Relaxed structures from a DFT study of S on As's site at the As core of the 30° Shockley partial in GaAs (F-43m)

They can include metastable forms and reference structures, such as a clean host or a free molecule. Learned potentials proposed many of the starting structures, and made any amorphous part.

The defect in the dipole's cell (As287Ga288S, charge +1), relaxed in r2SCAN:
576
Lattice="21.4436 -19.6645 0.9696 20.3312 19.6645 -0.8532 0 0 16.0337" pbc="T T T"
As 12.496 9.404 -0.36
Ga 28.729 10.253 -0.289
As 17.188 6.128 -0.186
As 24.153 6.129 -0.154
Ga 19.508 6.939 -0.154
Ga 26.46 6.95 -0.206
As 19.488 9.396 -0.168
As 26.431 9.405 -0.213
Ga 14.828 10.212 -0.235
Ga 21.806 10.212 -0.163
As 14.855 12.675 -0.206
Ga 24.13 13.492 -0.16
Ga 17.244 3.671 -0.118
Ga 24.218 3.675 -0.098
As 21.816 12.67 -0.127
Ga 17.185 13.485 -0.136
As 24.169 15.948 -0.081
Ga 22.025 0.4 0.045
As 17.253 15.943 -0.046
Ga 19.583 16.775 -0.021
As 12.784 -0.439 0.11
Ga 15.078 0.402 0.05
Ga 26.864 -2.86 0.238
Ga 12.94 -2.882 0.268
As 29.298 -6.94 0.402
As 10.651 -3.693 0.434
As 31.644 -3.588 0.395
Ga 10.687 -6.142 0.456
Ga 31.625 -6.072 0.496
As 8.389 -6.972 0.59
Ga 6.148 -2.888 0.701
Ga 33.998 -2.812 0.861
As 6.326 -0.427 0.86
Ga 4.041 0.422 0.95
As 41.212 -0.425 1.116
Ga 38.927 0.413 1.174
As 4.246 2.877 1.204
As 34.164 -0.37 1.291
Ga 6.608 3.669 1.271
As 6.65 6.131 1.377
Ga 34.491 3.749 1.508
As 34.53 6.191 1.54
Ga 8.991 6.924 1.554
Ga 11.33 10.25 1.617
As 11.376 2.781 1.69
As 32.192 2.994 1.679
As 13.673 6.107 1.722
Ga 29.91 7.008 1.671
As 29.89 9.449 1.69
Ga 13.711 3.64 1.799
As 27.623 6.142 1.789
Ga 16.002 6.929 1.803
Ga 22.99 6.94 1.85
As 15.995 9.392 1.782
As 22.964 9.396 1.838
Ga 18.32 10.207 1.833
Ga 25.275 10.215 1.801
As 25.271 12.67 1.834
As 18.425 2.856 1.906
As 25.383 2.858 1.91
Ga 20.739 3.669 1.918
Ga 27.681 3.684 1.85
As 20.677 6.124 1.858
As 18.341 12.668 1.87
Ga 20.663 13.488 1.886
Ga 23.044 16.781 1.949
As 23.22 -0.42 2.046
As 30.045 -0.41 1.953
Ga 25.521 0.404 2.008
As 20.722 15.947 1.973
As 16.236 -0.414 2.082
Ga 11.631 0.363 2.118
Ga 18.544 0.404 2.051
As 18.733 -16.788 2.214
Ga 21.047 -15.957 2.178
As 21.045 -3.685 2.187
Ga 16.388 -2.865 2.203
Ga 23.359 -2.873 2.191
As 21.113 -13.502 2.257
Ga 16.502 -12.667 2.314
Ga 23.435 -12.685 2.267
As 16.507 -10.217 2.334
As 23.457 -10.228 2.293
Ga 18.816 -9.405 2.292
Ga 25.783 -9.42 2.337
As 18.793 -6.952 2.271
As 25.773 -6.961 2.308
Ga 14.147 -6.141 2.339
Ga 21.106 -6.14 2.257
As 14.091 -3.69 2.281
As 28.055 -3.682 2.284
Ga 30.374 -2.824 2.321
Ga 11.866 -9.398 2.447
Ga 28.098 -6.139 2.379
S 9.524 -0.611 2.369
Ga 32.169 0.654 2.383
As 30.453 -10.262 2.485
As 11.838 -6.945 2.455
As 32.794 -6.937 2.535
Ga 9.537 -2.933 2.494
Ga 7.246 -6.176 2.62
As 7.245 -3.726 2.691
Ga 35.134 -6.153 2.755
As 35.191 -3.693 2.845
Ga 37.545 -2.893 2.934
Ga 7.48 0.397 2.902
As 2.884 -0.418 2.951
Ga 0.586 0.418 3.024
As 37.786 -0.439 3.157
Ga 35.503 0.365 3.26
As 7.797 2.823 3.289
As 35.619 2.853 3.464
Ga 10.165 3.588 3.63
As 10.161 6.072 3.6
Ga 33.377 7.006 3.555
As 12.494 9.401 3.649
Ga 31.087 3.852 3.691
As 31.051 6.267 3.679
Ga 12.489 6.924 3.701
Ga 28.736 10.231 3.718
As 14.919 2.844 3.843
As 28.844 2.863 3.842
As 17.184 6.122 3.823
Ga 26.464 6.952 3.799
As 19.487 9.393 3.84
As 26.432 9.404 3.795
Ga 14.824 10.215 3.774
Ga 21.804 10.209 3.846
As 14.847 12.681 3.804
As 21.914 2.853 3.93
Ga 17.242 3.666 3.891
Ga 24.218 3.671 3.907
As 24.158 6.127 3.851
Ga 19.506 6.935 3.854
As 21.815 12.668 3.881
Ga 17.179 13.486 3.876
Ga 24.129 13.488 3.856
As 24.17 15.946 3.936
As 19.751 -0.417 4.047
Ga 22.05 0.4 4.034
Ga 28.917 0.381 3.977
As 17.239 15.946 3.972
Ga 19.569 16.776 3.988
As 26.631 -0.422 4.054
Ga 15.052 0.397 4.08
As 22.196 -16.784 4.175
Ga 17.58 -15.963 4.231
Ga 24.53 -15.96 4.183
As 17.57 -3.687 4.202
As 24.536 -3.693 4.217
Ga 19.873 -2.87 4.176
As 12.737 -0.44 4.19
As 17.645 -13.505 4.302
As 24.594 -13.502 4.272
Ga 19.956 -12.684 4.267
Ga 26.929 -12.694 4.338
As 19.973 -10.227 4.293
Ga 15.349 -9.406 4.345
Ga 22.29 -9.413 4.292
As 15.324 -6.958 4.326
As 22.273 -6.957 4.27
Ga 17.629 -6.14 4.272
Ga 24.594 -6.149 4.296
Ga 12.94 -2.887 4.296
Ga 26.854 -2.868 4.253
As 13.043 -10.22 4.42
As 26.957 -10.23 4.356
As 29.301 -6.937 4.41
As 31.659 -3.586 4.4
Ga 29.29 -9.412 4.462
Ga 10.682 -6.149 4.489
Ga 31.63 -6.071 4.501
As 10.648 -3.688 4.524
As 8.388 -6.989 4.606
Ga 6.153 -2.899 4.747
Ga 34.037 -2.849 4.854
As 6.355 -0.44 4.912
Ga 32.249 0.651 4.867
Ga 4.056 0.419 4.969
As 41.174 -0.422 5.122
Ga 38.88 0.415 5.204
As 4.245 2.875 5.216
As 34.372 -0.435 5.284
Ga 6.6 3.669 5.288
As 6.649 6.132 5.379
Ga 34.51 3.755 5.479
As 34.537 6.194 5.537
As 32.227 2.975 5.642
Ga 8.989 6.926 5.567
Ga 11.328 10.251 5.626
As 11.382 2.777 5.721
As 13.674 6.107 5.734
Ga 29.904 7.008 5.711
As 29.891 9.444 5.713
Ga 13.718 3.641 5.815
Ga 27.672 3.685 5.829
As 27.617 6.141 5.797
Ga 16.004 6.93 5.812
As 15.995 9.392 5.788
As 22.959 9.389 5.846
Ga 18.32 10.204 5.841
Ga 25.269 10.201 5.812
As 25.258 12.651 5.849
As 30.24 -0.353 5.95
As 18.436 2.855 5.911
As 25.376 2.856 5.918
Ga 20.746 3.669 5.924
As 20.679 6.123 5.864
Ga 22.991 6.935 5.855
As 18.34 12.664 5.875
Ga 20.66 13.485 5.893
Ga 18.593 0.405 6.034
Ga 25.485 0.401 6.042
As 20.713 15.943 5.976
Ga 23.029 16.78 5.958
As 16.304 -0.424 6.051
As 23.195 -0.423 6.064
As 18.722 -16.786 6.224
Ga 21.04 -15.957 6.187
As 21.043 -3.687 6.195
Ga 16.414 -2.877 6.203
Ga 23.354 -2.875 6.2
As 21.109 -13.501 6.266
Ga 16.507 -12.665 6.317
Ga 23.432 -12.682 6.275
As 16.508 -10.217 6.341
As 23.457 -10.224 6.301
Ga 18.817 -9.405 6.299
Ga 25.785 -9.413 6.348
As 18.793 -6.953 6.279
As 25.78 -6.952 6.317
Ga 14.167 -6.165 6.339
Ga 21.104 -6.141 6.265
As 14.126 -3.714 6.276
As 28.077 -3.661 6.289
Ga 30.402 -2.787 6.32
Ga 11.611 0.365 6.257
Ga 11.882 -9.448 6.44
As 11.873 -7.013 6.434
Ga 28.108 -6.124 6.386
As 30.452 -10.261 6.493
As 32.79 -6.936 6.546
Ga 7.232 -6.208 6.637
Ga 9.528 -3.003 6.63
As 7.227 -3.771 6.728
Ga 35.128 -6.152 6.774
As 35.174 -3.69 6.879
As 2.854 -0.417 6.941
Ga 37.522 -2.879 6.951
Ga 0.572 0.422 7.008
Ga 7.353 0.423 7.01
As 37.703 -0.417 7.198
As 9.523 -0.622 7.287
Ga 35.406 0.446 7.34
As 7.761 2.847 7.314
As 35.597 2.905 7.483
Ga 10.154 3.594 7.645
As 10.156 6.077 7.61
Ga 33.379 6.981 7.564
Ga 31.086 3.728 7.679
As 31.071 6.179 7.679
Ga 12.487 6.928 7.709
As 12.493 9.404 7.656
Ga 28.726 10.228 7.731
As 14.948 2.848 7.849
As 28.813 2.883 7.842
As 17.194 6.131 7.83
Ga 26.458 6.939 7.81
As 19.487 9.395 7.849
As 26.428 9.391 7.805
Ga 14.826 10.211 7.781
As 14.852 12.674 7.809
Ga 28.997 0.438 7.914
As 21.915 2.852 7.941
Ga 17.259 3.677 7.896
Ga 24.219 3.671 7.917
As 24.152 6.124 7.862
Ga 19.513 6.94 7.862
Ga 21.803 10.208 7.855
As 21.805 12.664 7.892
Ga 17.181 13.484 7.879
Ga 24.116 13.481 7.866
As 24.141 15.935 7.946
As 26.696 -0.41 8.033
As 17.243 15.943 7.969
Ga 19.57 16.776 7.992
As 12.965 -0.463 8.139
As 19.743 -0.417 8.065
Ga 15.21 0.407 8.059
Ga 22.038 0.398 8.054
As 22.192 -16.782 8.181
Ga 17.577 -15.956 8.245
Ga 24.525 -15.955 8.194
As 17.575 -3.691 8.215
As 24.542 -3.685 8.225
Ga 19.876 -2.87 8.187
As 17.641 -13.499 8.313
As 24.592 -13.5 8.278
Ga 19.953 -12.681 8.277
Ga 26.93 -12.703 8.349
As 19.972 -10.224 8.303
Ga 22.29 -9.41 8.301
As 15.326 -6.969 8.34
As 22.274 -6.953 8.279
Ga 17.63 -6.144 8.283
Ga 24.597 -6.143 8.304
Ga 12.989 -2.924 8.294
Ga 26.862 -2.86 8.254
As 13.041 -10.241 8.435
As 26.956 -10.236 8.365
Ga 15.346 -9.418 8.356
As 29.296 -6.937 8.419
As 31.643 -3.587 8.412
Ga 29.288 -9.413 8.471
Ga 10.735 -6.305 8.479
Ga 31.624 -6.07 8.512
As 10.758 -3.9 8.491
As 8.394 -7.004 8.616
Ga 6.108 -2.892 8.753
Ga 33.998 -2.81 8.877
As 6.153 -0.426 8.941
Ga 3.913 0.438 9.002
As 41.194 -0.424 9.116
Ga 38.913 0.415 9.182
As 4.224 2.882 9.233
As 34.167 -0.367 9.305
Ga 6.595 3.669 9.318
As 6.643 6.132 9.401
Ga 34.49 3.751 9.527
As 34.528 6.192 9.562
Ga 8.987 6.926 9.58
Ga 11.328 10.252 9.634
As 11.431 2.799 9.705
As 32.192 2.994 9.696
As 13.689 6.127 9.737
Ga 29.909 6.996 9.69
As 29.895 9.432 9.709
As 9.586 -0.633 9.842
Ga 13.744 3.667 9.815
As 27.621 6.134 9.807
Ga 16.014 6.943 9.82
As 15.999 9.401 9.798
Ga 25.272 10.207 9.818
As 18.439 2.858 9.922
As 25.381 2.855 9.928
Ga 20.747 3.672 9.933
Ga 27.679 3.678 9.869
As 20.681 6.126 9.874
Ga 22.992 6.939 9.866
As 22.962 9.392 9.855
Ga 18.322 10.211 9.85
As 18.335 12.669 9.887
As 25.267 12.658 9.85
Ga 20.654 13.486 9.904
As 30.044 -0.41 9.971
Ga 25.517 0.401 10.028
As 20.699 15.943 9.99
Ga 23.012 16.777 9.969
As 16.323 -0.421 10.093
As 23.215 -0.419 10.067
Ga 11.783 0.38 10.091
Ga 18.604 0.407 10.066
As 18.725 -16.787 10.229
Ga 21.038 -15.954 10.194
As 21.045 -3.684 10.207
Ga 16.423 -2.875 10.217
Ga 23.358 -2.872 10.209
As 21.109 -13.499 10.274
Ga 16.501 -12.668 10.333
Ga 23.431 -12.682 10.284
As 23.453 -10.225 10.31
Ga 18.815 -9.405 10.311
As 18.792 -6.951 10.292
As 25.771 -6.96 10.326
Ga 21.105 -6.139 10.276
As 14.139 -3.717 10.299
As 28.053 -3.68 10.302
Ga 30.373 -2.823 10.339
As 16.505 -10.218 10.356
Ga 25.781 -9.419 10.357
Ga 14.17 -6.168 10.353
Ga 28.097 -6.138 10.397
Ga 9.581 -3.027 10.447
Ga 32.17 0.654 10.401
As 30.451 -10.26 10.502
Ga 11.89 -9.468 10.468
As 11.887 -7.04 10.477
As 32.793 -6.935 10.552
Ga 7.24 -6.186 10.637
As 7.256 -3.745 10.704
Ga 35.133 -6.153 10.772
As 35.188 -3.692 10.862
Ga 7.496 0.365 10.893
Ga 37.542 -2.891 10.952
As 2.784 -0.422 10.981
Ga 0.515 0.425 11.048
As 37.787 -0.437 11.175
Ga 35.503 0.366 11.278
As 7.812 2.803 11.306
As 35.617 2.855 11.484
Ga 10.186 3.579 11.643
As 10.167 6.068 11.61
Ga 33.38 7.001 11.588
Ga 31.086 3.85 11.711
As 31.052 6.265 11.701
Ga 12.492 6.931 11.714
As 12.495 9.407 11.664
Ga 28.737 10.229 11.733
As 17.194 6.131 11.839
Ga 26.463 6.95 11.816
As 26.432 9.401 11.811
Ga 14.825 10.219 11.791
As 14.846 12.684 11.821
As 14.941 2.854 11.857
As 28.843 2.862 11.861
Ga 17.255 3.676 11.905
Ga 24.217 3.671 11.926
As 24.157 6.126 11.87
Ga 19.512 6.94 11.871
As 19.489 9.396 11.856
Ga 21.805 10.211 11.862
As 21.812 12.668 11.896
Ga 17.177 13.488 11.895
Ga 24.124 13.49 11.867
As 24.166 15.944 11.94
Ga 28.915 0.38 11.996
As 21.914 2.854 11.951
As 17.234 15.947 11.992
Ga 19.562 16.777 12.011
As 12.862 -0.435 12.143
As 19.752 -0.414 12.088
As 26.628 -0.422 12.074
Ga 15.133 0.405 12.061
Ga 22.051 0.401 12.064
As 22.179 -16.781 12.193
Ga 24.514 -15.95 12.207
As 17.575 -3.685 12.234
As 24.534 -3.692 12.237
Ga 19.877 -2.868 12.202
Ga 17.577 -15.962 12.251
As 17.643 -13.504 12.323
As 24.587 -13.496 12.291
Ga 19.954 -12.683 12.287
As 19.97 -10.225 12.313
Ga 22.288 -9.412 12.312
As 22.27 -6.955 12.29
Ga 17.63 -6.138 12.297
Ga 24.592 -6.148 12.315
Ga 12.956 -2.891 12.28
Ga 26.852 -2.868 12.271
Ga 26.927 -12.697 12.364
As 26.956 -10.231 12.375
Ga 15.349 -9.406 12.371
As 15.326 -6.958 12.359
As 29.3 -6.936 12.427
As 31.659 -3.586 12.417
As 13.045 -10.226 12.468
Ga 29.289 -9.411 12.481
Ga 10.714 -6.203 12.466
Ga 31.63 -6.07 12.519
As 10.695 -3.773 12.468
As 8.4 -6.994 12.614
Ga 6.14 -2.87 12.738
Ga 34.037 -2.849 12.873
As 6.261 -0.414 12.889
Ga 32.252 0.649 12.885
Ga 3.991 0.421 12.962
As 41.158 -0.422 13.163
Ga 38.867 0.414 13.234
As 4.239 2.873 13.226
As 34.375 -0.435 13.304
Ga 6.612 3.642 13.3
As 6.652 6.115 13.396
Ga 34.51 3.755 13.504
As 34.538 6.195 13.568
Ga 8.991 6.919 13.577
Ga 11.328 10.25 13.642
As 9.438 -0.569 13.714
As 11.42 2.794 13.717
As 32.228 2.975 13.661
As 13.686 6.125 13.745
Ga 29.905 7.015 13.73
As 29.89 9.453 13.733
Ga 13.728 3.663 13.821
Ga 27.673 3.688 13.848
As 27.619 6.145 13.816
Ga 16.011 6.941 13.826
As 16 9.401 13.805
Ga 25.273 10.21 13.825
As 18.431 2.858 13.933
As 25.376 2.858 13.937
Ga 20.743 3.67 13.944
As 20.679 6.125 13.883
Ga 22.992 6.939 13.873
As 22.962 9.394 13.863
Ga 18.325 10.21 13.858
As 18.344 12.668 13.893
As 25.268 12.662 13.855
Ga 20.664 13.488 13.909
As 30.241 -0.353 13.967
As 20.721 15.946 13.993
Ga 23.04 16.782 13.966
As 16.27 -0.414 14.099
As 23.192 -0.422 14.092
Ga 11.604 0.35 14.103
Ga 18.569 0.406 14.074
Ga 25.483 0.402 14.064
As 18.718 -16.787 14.244
Ga 21.035 -15.956 14.209
As 21.041 -3.685 14.221
Ga 16.399 -2.867 14.226
Ga 23.353 -2.874 14.222
As 21.108 -13.5 14.285
Ga 16.507 -12.663 14.34
Ga 23.43 -12.68 14.296
As 23.457 -10.222 14.32
Ga 18.816 -9.403 14.321
As 25.781 -6.951 14.334
As 18.79 -6.95 14.304
Ga 21.103 -6.14 14.287
As 14.105 -3.693 14.298
As 28.077 -3.661 14.306
Ga 30.403 -2.787 14.338
As 16.507 -10.214 14.367
Ga 25.785 -9.412 14.366
Ga 14.154 -6.143 14.363
Ga 28.109 -6.125 14.404
As 30.453 -10.266 14.508
Ga 11.874 -9.414 14.479
As 11.854 -6.97 14.48
Ga 9.526 -2.854 14.454
As 32.79 -6.937 14.563
Ga 7.24 -6.178 14.634
As 7.257 -3.742 14.701
Ga 35.128 -6.152 14.793
As 35.175 -3.691 14.898
Ga 7.578 0.371 14.923
Ga 37.523 -2.88 14.974
As 2.866 -0.418 14.97
Ga 0.582 0.42 15.044
As 37.703 -0.419 15.23
As 7.789 2.819 15.322
Ga 35.407 0.442 15.363
As 35.6 2.901 15.503
Ga 10.153 3.591 15.627
As 10.164 6.075 15.62
Ga 33.374 6.999 15.589
Ga 31.088 3.733 15.697
As 31.071 6.185 15.698
Ga 12.49 6.929 15.722
Ga 29 0.44 15.931
As 14.926 2.85 15.864
As 28.815 2.886 15.859
As 26.7 -0.409 16.05
As 21.913 2.854 15.961
As 19.723 -0.415 16.098
As 22.198 -16.783 16.197
Ga 24.531 -15.958 16.204
As 17.558 -3.682 16.24
As 24.544 -3.686 16.242
Ga 19.863 -2.868 16.21
Ga 17.579 -15.958 16.266
As 17.644 -13.5 16.332
As 24.595 -13.502 16.296
Ga 19.956 -12.682 16.297
As 19.975 -10.225 16.321
Ga 22.292 -9.41 16.32
As 22.277 -6.954 16.296
Ga 17.62 -6.137 16.305
Ga 24.598 -6.143 16.321
Ga 26.935 -12.706 16.36
As 26.959 -10.238 16.38
Ga 15.34 -9.404 16.378
As 15.312 -6.952 16.364
As 13.032 -10.216 16.468
Ga 29.29 -9.416 16.486
